Relaxed structures from a DFT study of B on Si's site at the intrinsic stacking fault on (111) in Si (Fd-3m)

They can include metastable forms, forms that only their symmetry keeps from distorting, and reference structures, such as a clean host or a free molecule. Many lattices were held, and may come from another functional. Learned potentials proposed many of the starting structures, and made any amorphous part.

A periodic cell with the fault and a point defect at one site (1 B and 191 Si atoms, charge -1), relaxed in r2SCAN:
192
Lattice="11.54 -6.6626 0 0 13.3252 0 0 0 25.1684" pbc="T T T"
Si 5.776 -3.335 2.344
Si 9.618 -3.333 2.341
Si 0.001 -0.001 2.338
Si 3.846 -0.001 2.34
Si 7.694 0 2.336
Si 1.923 3.33 2.341
Si 5.765 3.328 2.344
Si 9.618 3.332 2.341
Si 0.001 6.668 2.345
Si 3.847 6.662 2.336
Si 7.695 6.662 2.341
Si 1.924 9.994 2.34
Si 7.7 -4.446 3.141
Si 1.923 -1.11 3.13
Si 5.771 -1.112 3.127
Si 9.617 -1.11 3.127
Si 0.001 2.219 3.13
Si 3.841 2.217 3.14
Si 7.693 2.22 3.127
Si 1.924 5.553 3.127
Si 5.77 5.551 3.127
Si 9.619 5.552 3.13
Si 0.001 8.891 3.141
Si 3.848 8.883 3.127
Si 7.709 -4.451 5.503
Si 1.92 -1.108 5.488
Si 5.771 -1.113 5.483
Si 9.618 -1.11 5.484
Si 0.001 2.215 5.489
Si 3.832 2.212 5.503
Si 7.692 2.22 5.484
Si 5.77 5.55 5.484
Si 1.922 5.553 5.484
Si 9.621 5.554 5.489
Si 0 8.9 5.503
Si 3.849 8.883 5.484
Si 9.635 -5.563 6.307
Si 3.846 -2.22 6.269
Si 7.696 -2.223 6.272
Si 1.907 1.1 6.306
Si 5.768 1.108 6.271
Si 9.617 1.112 6.272
Si 0.001 4.439 6.269
Si 3.845 4.44 6.272
Si 7.695 4.442 6.269
Si 1.924 7.776 6.272
Si 5.773 7.771 6.272
Si 0.001 11.124 6.307
Si 3.842 -2.219 8.623
Si 7.699 -2.225 8.626
Si 5.765 1.106 8.626
Si 9.616 1.116 8.626
Si 0 4.436 8.623
Si 3.841 4.439 8.626
Si 7.698 4.443 8.623
Si 1.924 7.779 8.626
Si 5.776 7.769 8.626
Si 9.666 -5.581 8.672
Si 1.875 1.082 8.671
Si 0 11.16 8.672
Si 5.77 -3.331 9.404
Si 9.621 -3.343 9.413
Si 3.835 0.002 9.412
Si 7.693 -0.001 9.41
Si 1.92 3.32 9.413
Si 5.771 3.331 9.404
Si 9.625 3.339 9.413
Si 0 6.661 9.404
Si 3.847 6.663 9.41
Si 7.705 6.664 9.413
Si 1.916 10.002 9.413
Si 0.001 0 9.678
Si 9.648 -3.401 11.785
Si 5.775 -3.334 11.776
B 0 -0.001 11.781
Si 3.772 0.008 11.784
Si 7.694 -0.001 11.782
Si 1.893 3.262 11.784
Si 5.766 3.328 11.776
Si 9.662 3.392 11.784
Si 0 6.668 11.776
Si 3.847 6.663 11.782
Si 7.769 6.671 11.784
Si 1.878 10.055 11.785
Si 9.839 -5.681 12.476
Si 3.844 -2.22 12.55
Si 1.701 0.982 12.475
Si 0 4.439 12.55
Si 7.695 4.442 12.55
Si 0 11.36 12.476
Si 7.722 -2.249 12.555
Si 5.733 1.099 12.555
Si 9.626 1.148 12.555
Si 3.819 4.415 12.555
Si 1.914 7.811 12.555
Si 5.808 7.762 12.556
Si 9.649 -5.57 14.867
Si 3.847 -2.222 14.922
Si 7.7 -2.227 14.927
Si 1.893 1.093 14.866
Si 5.761 1.108 14.927
Si 9.618 1.119 14.927
Si 0 4.442 14.922
Si 3.84 4.435 14.927
Si 7.693 4.441 14.922
Si 1.921 7.781 14.927
Si 5.779 7.77 14.927
Si 0 11.14 14.867
Si 9.624 -3.353 15.696
Si 5.771 -3.332 15.713
Si 0.001 0 15.74
Si 3.824 0.005 15.696
Si 7.693 0 15.709
Si 1.917 3.309 15.696
Si 5.77 3.331 15.713
Si 9.633 3.348 15.696
Si 0 6.664 15.713
Si 3.847 6.662 15.709
Si 7.717 6.668 15.696
Si 1.908 10.01 15.696
Si 5.77 -3.332 18.068
Si 9.619 -3.34 18.056
Si 0.001 0 18.086
Si 3.839 0.002 18.056
Si 7.693 0 18.065
Si 1.921 3.323 18.056
Si 5.77 3.331 18.067
Si 9.623 3.337 18.056
Si 0 6.662 18.068
Si 3.847 6.662 18.065
Si 7.702 6.664 18.056
Si 1.918 9.999 18.056
Si 5.765 -1.108 18.848
Si 9.616 -1.116 18.848
Si 7.699 2.224 18.848
Si 1.924 5.546 18.849
Si 5.776 5.555 18.848
Si 3.842 8.886 18.848
Si 7.696 -4.443 18.853
Si 1.925 -1.111 18.862
Si 0.001 2.221 18.862
Si 3.845 2.22 18.852
Si 9.617 5.552 18.862
Si 0 8.885 18.852
Si 7.694 -4.442 21.211
Si 1.926 -1.112 21.218
Si 5.769 -1.11 21.208
Si 9.617 -1.113 21.209
Si 0 2.223 21.218
Si 3.846 2.22 21.21
Si 7.696 2.222 21.208
Si 1.924 5.55 21.209
Si 5.772 5.553 21.209
Si 9.615 5.551 21.218
Si 0 8.884 21.21
Si 3.845 8.884 21.208
Si 9.617 -5.552 22.004
Si 3.849 -2.222 22.006
Si 7.693 -2.221 21.999
Si 1.924 1.11 22.004
Si 5.771 1.111 21.999
Si 9.618 1.109 21.999
Si 0.001 4.444 22.006
Si 3.848 4.442 21.999
Si 7.692 4.44 22.006
Si 1.924 7.772 21.999
Si 5.77 7.774 21.999
Si 0.001 11.104 22.003
Si 9.617 -5.552 24.361
Si 3.85 -2.223 24.364
Si 7.694 -2.221 24.358
Si 1.924 1.11 24.361
Si 5.77 1.11 24.358
Si 9.617 1.11 24.358
Si 0 4.444 24.365
Si 3.847 4.441 24.358
Si 7.691 4.44 24.365
Si 1.924 7.773 24.358
Si 5.771 7.773 24.358
Si 0.001 11.104 24.361
Si 0.001 0 25.149
Si 7.694 0 25.147
Si 3.847 6.662 25.147
Si 5.774 -3.334 25.153
Si 9.617 -3.331 25.151
Si 3.848 0 25.15
Si 1.924 3.331 25.151
Si 5.767 3.329 25.153
Si 9.617 3.331 25.15
Si 0.001 6.666 25.153
Si 7.694 6.663 25.151
Si 1.924 9.993 25.15

A periodic cell with the fault and a point defect at one site (1 B and 191 Si atoms, charge -1), relaxed in r2SCAN:
192
Lattice="11.54 -6.6626 0 0 13.3252 0 0 0 25.1684" pbc="T T T"
Si 9.618 -3.332 2.345
Si 0 0 2.34
Si 3.846 -0.001 2.345
Si 7.694 0 2.342
Si 1.923 3.33 2.345
Si 9.617 3.333 2.345
Si 3.847 6.662 2.342
Si 7.695 6.662 2.345
Si 1.923 9.995 2.345
Si 5.779 -3.337 2.353
Si 5.762 3.326 2.353
Si 0 6.673 2.353
Si 1.923 -1.11 3.132
Si 5.771 -1.112 3.131
Si 9.618 -1.109 3.132
Si 0.001 2.22 3.132
Si 7.692 2.221 3.132
Si 1.923 5.553 3.132
Si 5.77 5.551 3.132
Si 9.618 5.553 3.132
Si 3.848 8.883 3.131
Si 7.705 -4.448 3.152
Si 3.836 2.214 3.152
Si 0 8.896 3.152
Si 7.72 -4.457 5.517
Si 1.912 -1.104 5.488
Si 5.77 -1.114 5.488
Si 9.62 -1.11 5.489
Si 0.001 2.207 5.488
Si 3.82 2.205 5.517
Si 7.691 2.223 5.489
Si 5.771 5.549 5.489
Si 1.921 5.553 5.489
Si 9.628 5.559 5.488
Si 0 8.914 5.517
Si 3.849 8.885 5.488
Si 9.645 -5.568 6.333
Si 3.84 -2.217 6.269
Si 7.697 -2.225 6.271
Si 1.896 1.094 6.334
Si 5.765 1.11 6.271
Si 9.619 1.115 6.271
Si 0 4.433 6.269
Si 3.844 4.437 6.271
Si 7.701 4.446 6.269
Si 1.921 7.778 6.271
Si 5.776 7.773 6.271
Si 0.001 11.136 6.333
Si 3.843 -2.219 8.625
Si 7.722 -2.246 8.624
Si 5.734 1.098 8.624
Si 9.624 1.147 8.624
Si 0 4.437 8.625
Si 3.818 4.417 8.624
Si 7.697 4.443 8.625
Si 1.916 7.81 8.624
Si 5.806 7.76 8.624
Si 9.838 -5.681 8.703
Si 1.701 0.982 8.703
Si 0 11.359 8.703
Si 9.647 -3.401 9.389
Si 5.774 -3.334 9.395
B 0 -0.001 9.398
Si 3.772 0.009 9.389
Si 7.693 0 9.397
Si 1.894 3.262 9.389
Si 5.766 3.329 9.395
Si 9.662 3.391 9.389
Si 0 6.667 9.396
Si 3.847 6.662 9.397
Si 7.768 6.671 9.389
Si 1.879 10.054 9.389
Si 0.001 0 11.506
Si 5.769 -3.331 11.768
Si 9.62 -3.342 11.761
Si 3.836 0.003 11.761
Si 7.694 0 11.769
Si 1.921 3.321 11.761
Si 5.771 3.332 11.768
Si 9.625 3.339 11.762
Si 0 6.661 11.768
Si 3.847 6.663 11.77
Si 7.704 6.665 11.762
Si 1.916 10.002 11.761
Si 9.663 -5.579 12.508
Si 1.877 1.084 12.508
Si 0 11.158 12.508
Si 3.842 -2.219 12.553
Si 7.698 -2.225 12.553
Si 5.764 1.108 12.553
Si 9.618 1.116 12.553
Si 0 4.437 12.553
Si 3.842 4.438 12.553
Si 7.697 4.443 12.553
Si 1.922 7.779 12.553
Si 5.776 7.771 12.553
Si 9.633 -5.562 14.891
Si 3.848 -2.222 14.924
Si 7.697 -2.223 14.926
Si 1.907 1.101 14.892
Si 5.767 1.109 14.925
Si 9.617 1.114 14.926
Si 0 4.443 14.925
Si 3.844 4.439 14.926
Si 7.693 4.441 14.925
Si 1.923 7.777 14.926
Si 5.774 7.771 14.926
Si 0 11.123 14.891
Si 5.772 -3.332 15.716
Si 9.62 -3.343 15.705
Si 0 0 15.72
Si 3.836 0.003 15.705
Si 7.694 0 15.716
Si 1.921 3.32 15.705
Si 5.769 3.331 15.716
Si 9.625 3.34 15.705
Si 0.001 6.664 15.717
Si 3.847 6.663 15.716
Si 7.705 6.665 15.705
Si 1.916 10.002 15.705
Si 5.77 -3.332 18.071
Si 9.618 -3.336 18.064
Si 0 0 18.075
Si 3.842 0.002 18.064
Si 7.694 0 18.071
Si 1.923 3.326 18.064
Si 5.77 3.331 18.071
Si 9.621 3.334 18.064
Si 0 6.662 18.072
Si 3.847 6.662 18.071
Si 7.698 6.664 18.064
Si 1.92 9.997 18.064
Si 7.695 -4.442 18.858
Si 1.924 -1.111 18.861
Si 5.767 -1.109 18.856
Si 9.617 -1.114 18.856
Si 0 2.221 18.861
Si 3.846 2.22 18.858
Si 7.697 2.223 18.856
Si 1.924 5.548 18.856
Si 5.774 5.554 18.856
Si 9.617 5.552 18.861
Si 0.001 8.884 18.858
Si 3.844 8.885 18.856
Si 7.694 -4.442 21.216
Si 1.925 -1.111 21.219
Si 5.769 -1.11 21.215
Si 9.617 -1.112 21.215
Si 0 2.222 21.219
Si 3.847 2.221 21.216
Si 7.695 2.222 21.215
Si 1.924 5.55 21.216
Si 5.772 5.553 21.216
Si 9.616 5.551 21.219
Si 0.001 8.883 21.216
Si 3.846 8.884 21.215
Si 9.617 -5.552 22.007
Si 3.848 -2.221 22.011
Si 7.693 -2.221 22.005
Si 1.924 1.111 22.007
Si 5.771 1.111 22.005
Si 9.618 1.109 22.005
Si 0.001 4.443 22.011
Si 3.848 4.442 22.005
Si 7.693 4.441 22.011
Si 1.924 7.772 22.005
Si 5.77 7.774 22.005
Si 0.001 11.104 22.007
Si 9.617 -5.552 24.364
Si 3.849 -2.222 24.37
Si 7.694 -2.221 24.364
Si 1.924 1.111 24.364
Si 5.771 1.111 24.364
Si 9.617 1.11 24.364
Si 0.001 4.444 24.371
Si 3.847 4.442 24.364
Si 7.692 4.44 24.37
Si 1.924 7.773 24.364
Si 5.771 7.773 24.364
Si 0 11.104 24.364
Si 5.775 -3.334 25.161
Si 9.616 -3.331 25.155
Si 0.001 0 25.152
Si 3.848 0.001 25.155
Si 7.694 0 25.153
Si 1.925 3.331 25.155
Si 5.767 3.329 25.161
Si 9.618 3.33 25.155
Si 0.001 6.667 25.161
Si 3.847 6.663 25.153
Si 7.693 6.664 25.155
Si 1.924 9.993 25.155

A periodic cell with the fault and a point defect at one site (1 B and 191 Si atoms, charge -1), relaxed in r2SCAN:
192
Lattice="11.54 -6.6626 0 0 13.3252 0 0 0 25.1684" pbc="T T T"
Si 9.624 -3.334 0.001
Si 5.764 3.328 0.001
Si 1.924 10.002 0.001
Si 5.771 -3.33 2.344
Si 0.006 0.003 2.348
Si 3.842 0.003 2.348
Si 7.694 -0.001 2.344
Si 1.924 3.326 2.348
Si 9.616 3.332 2.344
Si 0.002 6.663 2.344
Si 3.846 6.663 2.344
Si 7.694 6.662 2.344
Si 9.632 -3.34 2.364
Si 5.756 3.323 2.364
Si 1.924 10.011 2.364
Si 7.695 -4.442 3.132
Si 5.768 -1.109 3.13
Si 9.619 -1.111 3.132
Si 7.693 2.22 3.132
Si 1.924 5.549 3.13
Si 5.769 5.552 3.132
Si 9.62 5.554 3.13
Si 0.001 8.885 3.132
Si 3.847 8.885 3.132
Si 1.924 -1.089 3.168
Si 0.019 2.211 3.168
Si 3.83 2.211 3.168
Si 7.697 -4.443 5.488
Si 1.924 -1.053 5.536
Si 5.762 -1.105 5.487
Si 9.62 -1.113 5.488
Si 0.051 2.192 5.536
Si 3.798 2.192 5.536
Si 7.69 2.22 5.488
Si 1.924 5.542 5.487
Si 5.767 5.55 5.488
Si 9.626 5.557 5.486
Si 0.001 8.887 5.488
Si 3.846 8.887 5.488
Si 9.628 -5.544 6.27
Si 7.688 -2.218 6.262
Si 11.539 -2.234 6.271
Si 5.76 1.118 6.271
Si 9.617 1.111 6.268
Si 3.849 4.429 6.271
Si 7.7 4.445 6.261
Si 1.924 7.767 6.261
Si 5.77 7.773 6.267
Si 0.013 11.11 6.27
Si 3.835 11.11 6.27
Si 1.924 1.111 6.536
Si 9.69 -5.563 8.622
Si 3.82 -2.152 8.623
Si 7.69 -2.22 8.615
B 1.924 1.11 8.616
Si 5.697 1.099 8.623
Si 9.616 1.111 8.622
Si 0.046 4.384 8.623
Si 3.8 4.383 8.623
Si 7.696 4.443 8.615
Si 1.923 7.769 8.615
Si 5.769 7.772 8.622
Si 0.027 11.174 8.623
Si 0.22 0.127 9.308
Si 3.627 0.127 9.308
Si 1.923 3.077 9.308
Si 5.744 -3.306 9.392
Si 9.621 -3.334 9.383
Si 7.658 0.009 9.392
Si 5.766 3.329 9.383
Si 9.643 3.358 9.392
Si 0.009 6.627 9.392
Si 3.837 6.626 9.392
Si 7.729 6.672 9.392
Si 1.923 9.999 9.383
Si 0.032 0.018 11.701
Si 3.816 0.018 11.701
Si 1.923 3.295 11.702
Si 5.764 -3.326 11.764
Si 9.617 -3.331 11.757
Si 7.685 0.002 11.764
Si 5.77 3.331 11.757
Si 9.623 3.338 11.764
Si 0.002 6.655 11.764
Si 3.844 6.654 11.764
Si 7.701 6.665 11.764
Si 1.923 9.995 11.757
Si 9.639 -5.558 12.534
Si 3.841 -2.199 12.534
Si 5.747 1.104 12.534
Si 9.616 1.111 12.55
Si 0.016 4.426 12.534
Si 3.83 4.425 12.534
Si 5.77 7.772 12.55
Si 0.006 11.127 12.534
Si 7.693 -2.221 12.552
Si 1.924 1.11 12.578
Si 7.693 4.442 12.552
Si 1.923 7.773 12.552
Si 9.624 -5.555 14.912
Si 3.845 -2.213 14.912
Si 7.695 -2.222 14.925
Si 1.924 1.111 14.942
Si 5.763 1.108 14.912
Si 9.616 1.111 14.924
Si 0.006 4.437 14.913
Si 3.84 4.436 14.913
Si 7.692 4.441 14.925
Si 1.923 7.775 14.925
Si 5.77 7.773 14.924
Si 0.002 11.113 14.912
Si 5.767 -3.329 15.712
Si 9.621 -3.334 15.709
Si 0 0 15.723
Si 3.847 0 15.723
Si 7.689 0.002 15.712
Si 1.923 3.332 15.724
Si 5.766 3.329 15.709
Si 9.62 3.335 15.712
Si 0.001 6.659 15.712
Si 3.846 6.658 15.712
Si 7.698 6.664 15.712
Si 1.923 9.999 15.709
Si 5.768 -3.33 18.07
Si 9.618 -3.332 18.067
Si 3.849 -0.001 18.078
Si 7.692 0.001 18.07
Si 1.923 3.334 18.078
Si 5.769 3.331 18.067
Si 9.618 3.333 18.069
Si 0 6.661 18.07
Si 3.846 6.661 18.069
Si 7.695 6.663 18.069
Si 11.538 6.662 18.078
Si 1.923 9.996 18.067
Si 7.694 -4.44 18.858
Si 1.923 -1.111 18.863
Si 5.772 -1.111 18.866
Si 9.616 -1.111 18.858
Si 0 2.221 18.862
Si 3.847 2.221 18.863
Si 7.693 2.222 18.858
Si 1.923 5.555 18.866
Si 5.771 5.552 18.858
Si 9.615 5.551 18.866
Si 0.001 8.883 18.858
Si 3.846 8.883 18.858
Si 7.694 -4.441 21.217
Si 1.924 -1.111 21.22
Si 5.772 -1.111 21.225
Si 9.617 -1.111 21.217
Si 0 2.222 21.22
Si 3.848 2.222 21.22
Si 7.693 2.221 21.217
Si 1.924 5.555 21.225
Si 5.77 5.552 21.217
Si 9.615 5.551 21.225
Si 0.001 8.884 21.217
Si 3.846 8.884 21.217
Si 9.617 -5.551 22.01
Si 3.847 -2.221 22.011
Si 7.697 -2.222 22.014
Si 1.924 1.111 22.008
Si 5.771 1.111 22.011
Si 9.617 1.111 22.006
Si 0 4.442 22.011
Si 3.848 4.442 22.011
Si 7.69 4.44 22.014
Si 1.924 7.777 22.014
Si 5.77 7.773 22.006
Si 0.001 11.104 22.011
Si 9.618 -5.552 24.369
Si 3.846 -2.219 24.369
Si 7.699 -2.224 24.373
Si 1.924 1.111 24.365
Si 5.769 1.111 24.369
Si 9.617 1.111 24.365
Si 0.001 4.441 24.369
Si 3.847 4.441 24.369
Si 7.688 4.439 24.373
Si 1.924 7.78 24.373
Si 5.77 7.773 24.364
Si 0.001 11.106 24.369
Si 5.771 -3.331 25.155
Si 0.002 0.001 25.158
Si 3.846 0.001 25.158
Si 7.694 0 25.155
Si 1.924 3.33 25.158
Si 9.617 3.332 25.155
Si 0.001 6.664 25.155
Si 3.847 6.663 25.155
Si 7.694 6.663 25.155

A periodic cell with the fault and a point defect at one site (1 B and 191 Si atoms, charge -1), relaxed in r2SCAN:
192
Lattice="11.54 -6.6626 0 0 13.3252 0 0 0 25.1684" pbc="T T T"
Si 9.628 -3.337 0.012
Si 5.759 3.326 0.012
Si 1.923 10.007 0.012
Si 5.772 -3.329 2.348
Si 0.012 0.007 2.349
Si 3.835 0.007 2.349
Si 7.692 -0.002 2.348
Si 1.923 3.318 2.349
Si 9.615 3.334 2.348
Si 0.002 6.663 2.348
Si 3.843 6.663 2.348
Si 7.694 6.661 2.348
Si 9.643 -3.346 2.377
Si 5.743 3.317 2.377
Si 1.923 10.024 2.377
Si 7.698 -4.441 3.131
Si 5.762 -1.105 3.13
Si 9.619 -1.114 3.131
Si 7.689 2.222 3.131
Si 1.923 5.544 3.13
Si 5.768 5.549 3.131
Si 9.624 5.557 3.13
Si 0.002 8.888 3.131
Si 3.844 8.888 3.131
Si 1.924 -1.078 3.195
Si 0.028 2.205 3.195
Si 3.819 2.205 3.195
Si 7.727 -4.453 5.485
Si 5.765 -1.107 5.488
Si 9.643 -1.134 5.485
Si 7.66 2.21 5.485
Si 1.923 5.546 5.488
Si 5.743 5.529 5.485
Si 9.622 5.556 5.488
Si 0.007 8.919 5.485
Si 3.839 8.919 5.485
Si 1.924 -0.856 5.568
Si 0.22 2.094 5.568
Si 3.627 2.094 5.568
Si 9.69 -5.541 6.248
Si 3.801 -2.163 6.247
Si 5.698 1.122 6.247
Si 0.027 4.373 6.248
Si 3.819 4.373 6.247
Si 0.046 11.163 6.247
Si 7.696 -2.222 6.253
B 1.924 1.111 6.26
Si 9.617 1.111 6.254
Si 7.691 4.441 6.253
Si 1.924 7.776 6.253
Si 5.77 7.773 6.255
Si 1.923 1.111 8.344
Si 3.849 -2.208 8.6
Si 7.698 -2.224 8.607
Si 5.761 1.102 8.6
Si 9.617 1.111 8.608
Si 0.012 4.438 8.6
Si 3.834 4.438 8.6
Si 7.688 4.439 8.607
Si 11.537 4.454 8.6
Si 1.923 7.779 8.607
Si 5.77 7.773 8.609
Si 9.626 7.765 8.6
Si 0.047 0.028 9.341
Si 3.799 0.028 9.341
Si 1.923 3.277 9.342
Si 5.768 -3.328 9.389
Si 9.625 -3.336 9.386
Si 7.69 0 9.389
Si 5.762 3.327 9.385
Si 9.619 3.335 9.389
Si 0.002 6.66 9.389
Si 3.845 6.659 9.389
Si 7.697 6.663 9.389
Si 1.923 10.004 9.385
Si 0.017 0.01 11.726
Si 3.83 0.01 11.726
Si 1.924 3.313 11.726
Si 5.768 -3.329 11.762
Si 9.618 -3.331 11.758
Si 7.691 0.001 11.762
Si 5.77 3.331 11.758
Si 9.619 3.333 11.762
Si 0.001 6.66 11.762
Si 3.847 6.661 11.762
Si 7.696 6.664 11.762
Si 1.924 9.995 11.758
Si 9.628 -5.555 12.543
Si 3.844 -2.209 12.543
Si 5.759 1.107 12.543
Si 0.009 4.434 12.543
Si 3.838 4.434 12.543
Si 0.003 11.116 12.543
Si 7.694 -2.221 12.555
Si 1.923 1.111 12.559
Si 9.617 1.11 12.556
Si 7.693 4.442 12.555
Si 1.924 7.774 12.555
Si 5.77 7.773 12.556
Si 9.621 -5.554 14.92
Si 3.847 -2.216 14.92
Si 7.695 -2.221 14.928
Si 1.924 1.111 14.931
Si 5.766 1.109 14.92
Si 9.617 1.111 14.93
Si 0.004 4.44 14.92
Si 3.843 4.44 14.92
Si 7.693 4.442 14.928
Si 1.924 7.774 14.928
Si 5.771 7.774 14.93
Si 0.001 11.109 14.92
Si 5.769 -3.329 15.719
Si 9.62 -3.332 15.715
Si 0.001 0 15.723
Si 3.847 0.001 15.723
Si 7.691 0.001 15.719
Si 1.924 3.332 15.723
Si 5.768 3.33 15.715
Si 9.619 3.334 15.719
Si 0.002 6.661 15.719
Si 3.847 6.661 15.719
Si 7.697 6.664 15.719
Si 1.924 9.998 15.715
Si 5.769 -3.33 18.076
Si 9.618 -3.331 18.073
Si -0.001 0 18.079
Si 3.848 0 18.079
Si 7.692 0.001 18.076
Si 1.923 3.333 18.079
Si 5.769 3.331 18.073
Si 9.618 3.333 18.076
Si 0 6.662 18.076
Si 3.847 6.662 18.076
Si 7.695 6.663 18.076
Si 1.924 9.995 18.073
Si 7.694 -4.44 18.864
Si 1.924 -1.111 18.866
Si 5.771 -1.111 18.87
Si 9.616 -1.111 18.864
Si 0 2.222 18.866
Si 3.848 2.222 18.866
Si 7.694 2.222 18.864
Si 1.924 5.554 18.871
Si 5.771 5.552 18.864
Si 9.616 5.552 18.871
Si 0.001 8.884 18.864
Si 3.846 8.884 18.864
Si 7.694 -4.441 21.223
Si 1.923 -1.111 21.224
Si 5.772 -1.111 21.23
Si 9.616 -1.111 21.223
Si 0 2.222 21.224
Si 3.847 2.222 21.224
Si 7.693 2.222 21.223
Si 1.923 5.555 21.23
Si 5.77 5.552 21.223
Si 9.615 5.551 21.23
Si 0.001 8.884 21.223
Si 3.846 8.884 21.223
Si 9.616 -5.551 22.015
Si 3.846 -2.221 22.015
Si 7.697 -2.223 22.021
Si 1.924 1.111 22.011
Si 5.771 1.112 22.015
Si 9.617 1.111 22.012
Si -0.001 4.442 22.015
Si 3.848 4.442 22.015
Si 7.69 4.44 22.021
Si 1.923 7.778 22.021
Si 5.77 7.774 22.012
Si 0.001 11.104 22.015
Si 9.618 -5.552 24.373
Si 3.846 -2.219 24.373
Si 7.702 -2.225 24.382
Si 1.923 1.111 24.368
Si 5.768 1.111 24.373
Si 9.616 1.111 24.37
Si 0.001 4.441 24.373
Si 3.845 4.441 24.373
Si 7.684 4.437 24.382
Si 1.923 7.783 24.382
Si 5.77 7.774 24.37
Si 0 11.106 24.373
Si 5.771 -3.331 25.16
Si 0.001 0.001 25.161
Si 3.845 0.001 25.161
Si 7.694 0 25.159
Si 1.923 3.33 25.161
Si 9.615 3.332 25.159
Si 0 6.664 25.159
Si 3.846 6.664 25.159
Si 7.693 6.662 25.16
